Relaxed crystal structures

Ga2GeSe (P-4m2), relaxed in r2SCAN:
{"group": "P-4m2", "cell": {"a": 4.125, "c": 5.589}, "sites": [["Ge", "1a", 0, 0, 0], ["Se", "1c", 0.5, 0.5, 0.5], ["Ga", "2g", 0, 0.5, 0.2236]]}
